Relaxed structures: amorphous Si59Y21Al10B10 oxide

A learned potential made each cell by melting and quenching, and DFT then relaxed it at 0 K.

A cell of the glass, with its volume free (Al3B4O63Si21Y7), relaxed in r2SCAN+rVV10:
98
Lattice="11.0011 0 0 0 11.0011 0 0 0 11.0011" pbc="T T T"
O 6.97 3.554 0.27
O 5.559 0.888 0.518
Y 10.469 4.256 0.506
O 9.27 6.307 0.534
O 8.634 0.643 0.706
O 0.846 2.144 0.699
O 6.35 6.08 0.698
O 1.666 8.304 1.111
O 4.924 8.264 1.093
Y 2.641 3.764 1.191
Si 1.335 9.899 1.226
Si 6.184 4.565 1.264
O 4.685 4.145 1.6
O 1.42 5.617 1.75
O 10.914 10.365 1.689
O 8.04 9.195 1.826
B 5.617 0.776 1.864
Si 8.182 10.783 2.018
Y 7.959 7.127 2.076
Si 1.727 7.098 2.2
O 6.712 0.37 2.493
O 2.261 10.594 2.457
O 4.476 1.034 2.637
O 10.053 3.381 2.557
O 7.096 4.76 2.644
Si 4.619 8.1 2.629
Y 0.226 1.317 2.69
O 2.107 2.682 3.026
O 3.246 7.223 2.956
O 9.062 0.231 3.317
Si 3.595 10.871 3.325
O 5.821 7.223 3.401
O 4.434 9.489 3.442
O 0.861 7.568 3.507
O 9.293 6.75 3.709
Si 9.839 3.565 4.144
Si 6.897 4.305 4.212
Si 10.442 7.615 4.396
O 5.645 3.407 4.477
Y 3.576 2.928 4.611
O 10.43 2.137 4.712
O 8.317 3.711 4.667
B 6.011 6.885 4.739
O 10.022 9.084 4.748
O 3.214 0.521 4.79
Al 8.79 10.297 4.814
O 10.789 4.638 4.857
O 7.158 9.691 5.043
O 2.848 5.093 5.13
O 6.694 5.754 5.1
Y 2.462 7.244 5.247
O 2.238 9.263 5.526
O 5.522 7.705 5.721
O 0.198 6.948 5.763
O 0.873 0.546 5.946
Si 2.269 10.777 5.976
Si 10.434 1.286 6.121
O 9.205 0.3 6.159
Si 10.781 5.411 6.286
Si 6.439 9.019 6.287
Si 2.64 4.682 6.727
O 3.204 3.211 6.79
O 9.379 5.439 6.994
O 1.062 4.893 7.141
O 5.377 9.893 7.133
O 10.413 2.334 7.333
O 7.551 8.359 7.276
O 3.34 6.075 7.412
O 2.984 10.919 7.404
Y 7.527 6.016 7.685
Si 4.099 10 8.132
O 3.507 8.511 8.434
O 6.998 4.31 8.722
Si 3.165 6.958 8.825
Si 10.559 2.03 8.921
O 1.159 1.709 9.128
Al 7.63 8.597 9.057
O 1.594 6.827 9.176
O 8.813 7.31 9.346
O 9.91 0.59 9.352
O 6.219 7.678 9.387
O 4.485 10.856 9.446
O 7.618 1.737 9.477
O 5.224 2.531 9.504
Si 6.762 3.078 9.698
B 0.988 5.731 9.735
O 10.598 5.829 9.748
O 7.773 10.12 9.731
O 9.937 3.175 9.827
Si 8.464 0.503 10.087
O 3.972 6.384 10.072
B 9.541 6.58 10.217
Si 4.629 1.244 10.254
O 1.498 4.64 10.346
Si 1.651 1.264 10.581
O 3.188 1.807 10.813
Al 5.345 7.168 10.761
O 1.756 10.66 10.844

A cell of the glass, with its volume free (Al4B3O63Si21Y7), relaxed in r2SCAN+rVV10:
98
Lattice="10.8481 0 0 0 10.8481 0 0 0 10.8481" pbc="T T T"
B 7.994 6.042 0.032
Si 4.43 4.521 0.129
O 0.334 4.603 0.162
Si 2.186 1.487 0.374
O 5.053 2.997 0.359
O 2.833 4.713 0.415
O 1.295 6.941 0.446
O 3.273 0.26 0.622
Y 7.33 3.328 0.578
O 7.053 0.909 0.722
O 0.639 1.041 0.654
O 8.718 5.092 1.01
O 7.311 6.978 0.981
Si 3.081 9.565 1.22
O 5.093 5.378 1.339
Si 10.151 4.492 1.37
O 7.913 9.391 1.389
O 9.821 2.884 1.472
O 2.627 2.412 1.687
Y 5.006 1.39 1.843
Si 7.774 0.035 1.894
Si 10.531 1.484 1.917
Si 8.245 7.908 1.964
O 4.499 9.297 2.002
O 9.788 7.666 2.164
O 9.273 0.542 2.272
Y 5.393 7.137 2.337
O 1.864 9.447 2.258
O 6.549 2.816 2.672
O 10.617 5.055 2.843
O 6.694 0.083 3.182
O 0.681 1.603 3.196
Y 0.763 7.799 3.239
Si 2.273 1.946 3.255
O 3.19 7.317 3.257
O 7.33 7.723 3.333
O 3.405 0.814 3.473
O 8.846 3.508 3.816
Si 7.285 3.149 4.066
B 3.113 6.239 4.067
O 2.556 3.123 4.315
Si 9.91 4.604 4.287
O 1.886 5.66 4.292
Y 3.696 9.581 4.314
O 6.668 4.396 4.84
O 4.21 5.801 4.761
Si 6.812 0.296 4.865
O 10.189 8.516 4.911
O 7.312 1.817 4.998
O 1.753 9.169 5.012
O 0.211 3.882 5.184
Si 1.787 4.237 5.195
O 9.316 5.792 5.212
Y 8.087 7.978 5.374
O 5.121 8.107 5.439
O 5.252 0.265 5.472
O 7.709 10.041 5.532
O 10.729 0.17 5.791
Si 0.341 9.48 5.785
Si 4.546 6.756 6.109
O 4.945 2.763 6.363
Al 5.964 4.114 6.379
O 2.412 4.498 6.657
O 0.636 6.361 6.808
Si 4.994 1.252 6.873
O 5.488 5.728 6.932
Al 9.844 5.914 6.973
O 3.198 6.967 7.001
Al 10.428 1.235 7.126
O 8.901 2.079 7.266
O 0.479 9.001 7.344
O 3.513 0.931 7.436
Si 2.021 5.909 7.434
O 8.78 7.258 7.397
O 1.078 2.017 7.531
O 7.049 4.075 7.791
O 6.137 0.869 7.913
O 9.602 4.535 7.97
Si 8.517 3.386 8.181
Si 2.237 1.295 8.354
O 10.147 0.132 8.577
O 6.547 7.221 8.714
Si 0.451 9.828 8.73
Al 6.131 5.53 8.754
Si 8.077 7.686 8.867
O 1.815 10.677 8.936
Y 7.891 0.46 9.001
O 1.847 5.747 9.029
O 8.177 9.249 9.101
O 4.637 4.974 9.45
O 8.342 2.654 9.633
O 2.495 2.123 9.779
O 0.474 8.737 9.948
O 8.84 6.782 10.008
O 7.102 5.137 10.224
Si 1.615 5.49 10.593
B 1.49 8.144 10.631
O 2.768 8.665 10.754

A cell of the glass, with its volume free (Al4B4O66Si21Y8), relaxed in r2SCAN+rVV10:
103
Lattice="11.2245 0 0 0 11.2245 0 0 0 11.2245" pbc="T T T"
O 6.072 0.247 0.141
O 3.784 9.461 0.08
O 1.065 9.815 0.107
O 3.464 0.955 0.284
Si 2.262 1.935 0.567
O 2.126 7.466 0.623
Y 8.216 10.646 0.607
O 8.977 4.2 0.675
Si 3.077 6.161 0.66
Al 4.501 10.874 0.753
O 0.836 1.209 0.872
O 8.668 1.578 1.195
O 4.494 6.553 1.318
O 0.128 3.845 1.69
O 2.295 5.218 1.674
O 2.578 2.666 2.004
Y 9.986 5.591 2.048
Si 1.611 3.913 2.31
O 9.781 9.956 2.29
O 4.976 10.371 2.334
B 8.473 2.221 2.385
Y 0.363 11.043 2.517
O 6.319 5.369 2.639
O 7.447 9.499 2.624
O 7.341 2.924 2.76
Si 5.115 6.425 2.799
O 9.247 7.439 2.99
Si 8.91 8.982 3.244
Si 5.913 9.453 3.2
O 9.531 2.134 3.285
O 5.592 7.878 3.318
O 1.706 9.803 3.448
Si 7.214 4.353 3.532
O 8.69 4.998 3.712
O 1.592 4.106 3.931
O 4.039 5.912 3.918
O 0.041 5.932 4.032
B 1.103 5.249 4.456
O 10.958 0.376 4.582
Si 9.61 1.315 4.695
O 6.042 10.086 4.717
O 8.257 0.452 4.85
O 2.985 8.085 4.911
O 8.931 9.025 4.891
Si 2.402 9.6 4.861
O 3.708 10.581 4.917
O 6.488 4.356 4.996
Y 9.392 6.532 5.243
Si 3.432 6.591 5.253
B 4.981 10.685 5.36
O 1.929 5.741 5.56
Al 8.087 10.284 5.931
O 10.041 2.206 5.977
O 1.461 9.953 6.173
Si 7.015 4.993 6.394
O 7.081 6.664 6.389
O 5.251 0.146 6.509
O 8.607 4.749 6.505
O 4.195 6.382 6.609
O 10.903 5.795 6.772
Y 0.274 0.57 6.86
O 7.201 9.23 6.995
Si 1.199 6.122 7.115
O 1.652 7.619 7.27
O 9.085 11.138 7.26
O 1.197 2.545 7.4
O 2.841 0.896 7.5
Y 10.294 3.693 7.517
O 6.148 4.306 7.592
Si 7.11 7.793 7.667
O 3.596 9.635 7.742
Si 4.156 11.146 7.708
B 2.489 2.246 7.778
Al 1.829 9.262 7.879
O 8 2.492 7.99
O 1.746 5.239 8.321
Si 8.762 1.047 8.37
O 3.344 3.055 8.429
O 8.533 7.462 8.457
Y 3.89 7.166 8.567
O 5.906 7.555 8.672
O 0.654 10.4 8.693
O 10.201 1.64 8.822
Si 6.92 3.485 8.752
O 4.99 0.259 9.035
O 7.705 0.476 9.505
Al 2.536 4.176 9.492
O 2.252 8.42 9.48
O 7.633 4.65 9.617
O 6.067 2.534 9.746
O 10.22 4.209 9.681
Si 6.155 0.915 9.898
O 10.476 8.576 9.851
Si 9.003 7.894 9.966
Si 11.149 10.03 10.137
O 3.341 5.53 10.388
Si 8.985 4.908 10.46
O 1.822 3.055 10.666
O 9.264 6.48 10.816
O 8.018 8.823 10.784
O 10.114 11.088 10.76
Si 2.353 8.846 11.025
Y 10.452 2.379 11.152

A cell of the glass, with its volume free (Al3B3O63Si21Y8), relaxed in r2SCAN+rVV10:
98
Lattice="10.8209 0 0 0 10.8209 0 0 0 10.8209" pbc="T T T"
O 3.048 0.593 0.112
Si 6.862 3.28 0.064
Si 9.173 8.542 0.077
O 5.418 4.064 0.167
O 6.71 1.738 0.329
O 6.284 7.95 0.401
O 0.566 2.027 0.536
Si 3.22 6.715 0.498
B 0.754 7.46 0.556
O 3.696 8.23 0.739
O 8.706 9.919 0.806
O 7.94 4.048 1.045
O 8.725 7.259 0.975
O 2.537 3.267 1.392
O 10.787 4.364 1.39
Si 7.189 7.5 1.611
Si 1.009 3.162 1.743
O 0.621 7.088 1.837
O 3.304 5.888 1.885
O 6.826 6.119 2.318
Si 8.269 10.023 2.391
O 4.903 1.536 2.511
Y 4.327 3.637 2.472
Si 7.525 4.666 2.565
Al 10.35 5.887 2.68
O 7.333 8.724 2.676
O 7.474 0.539 2.794
O 0.789 2.481 3.242
O 6.376 3.809 3.214
O 8.984 4.773 3.247
O 9.649 9.878 3.233
Si 5.983 0.844 3.413
Y 2.324 6.722 3.645
O 9.636 7.205 3.678
O 0.769 5.313 3.852
O 5.507 10.226 4.051
Si 10.055 8.62 4.199
O 3.254 2.746 4.401
O 0.888 8.69 4.377
O 1.932 0.366 4.482
Si 1.826 1.991 4.47
O 3.309 8.857 4.514
O 6.255 1.744 4.803
O 3.824 5.526 4.805
O 5.549 7.572 4.795
Si 4.903 9.062 4.93
Y 10.216 3.985 4.983
Si 1.984 9.691 5.115
O 9.421 9.012 5.646
Si 4.991 6.271 5.657
O 8.534 0.722 5.808
O 0.971 2.511 5.768
O 8.277 3.301 5.846
Si 7.452 1.935 5.921
Y 4.725 3.212 6.044
O 5.968 5.072 6.12
O 9.855 5.387 6.509
O 4.912 9.483 6.519
Si 8.983 10.208 6.581
O 1.955 9.62 6.689
O 4.342 6.983 7.009
O 6.496 1.995 7.233
O 7.745 7.161 7.202
O 3.165 2.301 7.312
Al 1.48 2.944 7.474
Y 7.801 5.013 7.527
O 7.708 9.85 7.542
O 1.322 4.657 7.56
O 10.252 10.525 7.576
Si 4.618 8.408 7.71
Si 0.053 5.649 7.765
O 0.489 7.18 7.876
Si 7.528 8.32 8.209
O 10.792 2.362 8.259
O 4.379 3.839 8.547
Y 1.385 8.85 8.622
Si 10.391 0.864 8.711
B 3.643 2.583 8.681
O 5.952 8.461 8.716
O 3.603 8.757 8.911
O 9.894 5.157 9.014
O 6.315 5.619 8.993
Y 6.893 0.944 9.189
O 4.506 1.551 9.261
O 2.328 2.645 9.419
O 7.635 3.354 9.432
O 8.568 8.469 9.429
O 0.931 0.314 9.507
O 9.082 1.051 9.575
Si 5.04 4.933 9.587
O 3.961 6.007 10.08
B 4.245 0.607 10.242
Y 9.724 3.498 10.28
Si 1.785 1.453 10.401
Al 4.941 8.733 10.432
O 5.208 10.479 10.359
O 1.735 6.957 10.585
O 10.802 8.443 10.727

A cell of the glass, with its volume free (Al4B4O66Si21Y8), relaxed in r2SCAN+rVV10:
103
Lattice="10.9499 0 0 0 10.9499 0 0 0 10.9499" pbc="T T T"
O 2.174 9.016 0.072
O 5.992 9.186 0.128
O 10.424 6.361 0.194
O 7.122 6.667 0.317
Al 10.247 8.053 0.275
O 6.124 3.165 0.441
O 5.428 0.706 0.481
O 3.58 5.028 0.756
O 1.5 2.472 1.113
Si 1.148 0.874 1.17
O 9.598 4.133 1.217
Si 2.898 3.496 1.25
Y 7.388 4.782 1.255
O 0.154 9.036 1.504
O 2.349 10.88 1.69
Si 1.895 9.245 1.805
O 10.808 0.777 2.123
Y 5.7 1.668 2.303
O 2.853 8.077 2.333
O 3.84 2.775 2.41
O 8.499 10.258 2.384
O 2.109 4.391 2.467
O 5.96 6.17 2.665
Y 3.729 6.253 2.732
Y 0.024 3.445 2.79
O 7.198 3.287 2.949
Al 10.237 10.048 2.862
O 8.247 6.333 3.117
B 6.982 6.937 3.079
Si 7.287 9.862 3.306
O 5.865 10.621 3.334
O 6.828 8.272 3.482
O 1.292 9.665 3.496
O 10.752 5.602 3.586
O 9.808 8.349 3.706
Si 9.67 6.74 3.921
Al 2.923 3.333 3.993
Si 7.84 3.285 4.427
O 9.446 3.301 4.476
O 3.895 4.726 4.467
O 1.271 3.389 4.664
O 10.332 10.695 4.663
O 3.718 2.032 4.916
O 4.415 7.103 4.949
O 7.742 10.243 4.91
Si 0.965 10.396 4.88
O 7.211 1.906 5.05
O 7.33 4.539 5.332
Y 5.295 9.046 5.34
O 1.882 0.629 5.4
O 9.631 6.69 5.564
Si 4.144 5.71 5.72
B 3.037 1.29 5.793
Y 10.824 4.603 5.772
Si 7.291 0.553 5.877
Y 9.432 8.925 5.905
O 0.881 9.305 6.16
O 7.099 8.316 6.42
O 5.846 0.139 6.475
O 3.536 9.351 6.52
O 2.764 5.708 6.58
Si 6.869 4.883 6.842
O 5.307 5.274 6.759
O 8.349 0.581 7.092
O 3.424 1.147 7.117
Si 2.144 9.148 7.235
O 7.739 6.048 7.534
O 7.247 3.603 7.777
O 9.918 3.711 7.79
Si 7.535 7.629 7.812
Al 4.964 0.652 7.91
O 0.584 5.386 7.861
O 1.888 7.73 7.943
Si 2.014 6.134 7.952
O 1.278 3.059 8.059
O 8.989 8.367 8.133
B 0.33 3.99 8.49
O 1.819 10.221 8.466
Si 8.285 0.556 8.746
Si 8.582 3.514 8.699
O 5.057 2.152 8.849
O 6.417 7.844 8.921
Y 2.418 1.646 9.019
O 9.477 10.532 9.116
O 6.813 0.026 9.178
O 4.39 10.569 9.231
O 8.554 2.029 9.343
O 2.73 5.703 9.311
B 9.414 9.132 9.38
O 5.09 4.641 9.6
O 10.94 8.789 9.689
O 0.212 4.081 9.925
O 8.62 4.616 9.914
Si 1.269 9.771 9.951
Si 5.087 3.085 10.153
Si 4.021 5.661 10.252
Si 5.616 10.558 10.317
O 0.994 0.398 10.507
Si 6.166 7.676 10.524
O 8.787 8.694 10.544
O 4.62 7.092 10.601
O 3.511 2.809 10.723
Si 10.043 4.858 10.782

A cell of the glass, with its volume free (Al3B4O63Si21Y7), relaxed in r2SCAN+rVV10:
98
Lattice="11.1319 0 0 0 11.1319 0 0 0 11.1319" pbc="T T T"
O 0.474 8.562 0.034
O 9.371 3.675 0.115
O 3.349 9.461 0.102
Si 4.828 8.735 0.162
O 10.45 10.578 0.313
Si 8.024 4.552 0.365
O 4.734 2.78 0.577
O 6.768 1.057 0.719
B 8.13 1.227 0.741
B 10.684 9.285 0.726
O 2.102 0.558 0.851
Y 10.876 1.997 1.023
O 1.061 6.214 1.025
Si 5.468 1.67 1.472
O 4.345 0.49 1.582
O 0.663 3.699 1.736
O 5.341 8.46 1.669
B 3.067 0.929 1.77
O 9.993 8.75 1.771
O 8.84 1.296 1.883
O 7.68 4.428 1.954
Si 0.468 5.226 2.17
O 7.742 7.439 2.354
O 10.01 5.601 2.456
Si 6.126 7.468 2.709
O 2.763 1.772 2.771
O 5.905 2.298 2.879
O 5.418 6.089 2.933
Si 8.891 8.462 2.901
Si 8.811 4.744 3.116
O 7.977 9.871 3.164
O 9.47 3.271 3.497
O 1.159 5.483 3.623
B 6.661 9.713 3.607
Y 7.564 1.14 3.811
O 5.873 10.769 3.819
O 0.456 1.77 3.944
Y 5.841 4.277 3.982
O 6.205 8.48 4.059
Si 2.066 1.998 4.191
O 9.649 8.058 4.245
O 7.89 5.225 4.324
Si 10.387 2.62 4.685
O 2.419 3.476 4.734
Si 1.354 4.724 5.05
O 2.64 0.87 5.189
O 7.093 2.845 5.258
O 9.412 1.604 5.455
O 11.118 3.835 5.492
Si 9.85 7.741 5.858
O 7.07 0.215 6.008
O 5.451 5.139 5.953
O 4.496 7.828 6.028
Y 5.34 9.955 5.954
O 1.868 5.736 6.138
O 9.465 6.241 6.258
Al 7.835 1.7 6.426
O 0.18 8.205 6.361
O 8.578 8.649 6.517
Y 7.886 4.82 6.577
Si 2.758 0.402 6.734
Si 5.099 6.503 6.738
O 3.026 9.947 6.748
Y 2.181 7.685 6.932
O 4.214 0.993 7.267
O 6.697 6.769 7.252
O 1.563 1.112 7.568
O 8.137 2.759 7.71
Si 7.648 8.043 7.672
O 4.033 6.358 7.955
O 6.447 9.162 8.001
O 10.344 0.411 8.594
O 8.955 4.982 8.68
O 6.223 0.485 8.799
Si 4.807 1.26 8.773
Si 0.743 0.811 8.94
O 8.512 7.576 8.929
O 5.059 2.807 9.058
Y 9.587 2.952 9.187
Si 6.681 10.159 9.319
Si 9.14 6.27 9.623
O 8.21 9.984 9.628
O 1.516 10.687 9.643
Al 3.734 6.349 9.673
O 2.081 6.978 9.733
O 3.809 0.625 9.877
O 0.507 2.081 9.942
O 10.705 6.448 9.94
Al 9.519 10.943 10.009
Si 5.156 3.689 10.435
O 4.093 4.837 10.359
O 4.825 7.43 10.419
O 6.744 4.019 10.643
O 5.822 9.8 10.604
O 8.813 1.3 10.655
Si 2.743 10.837 10.684
Si 0.833 7.025 10.769
O 8.317 6.068 11.016
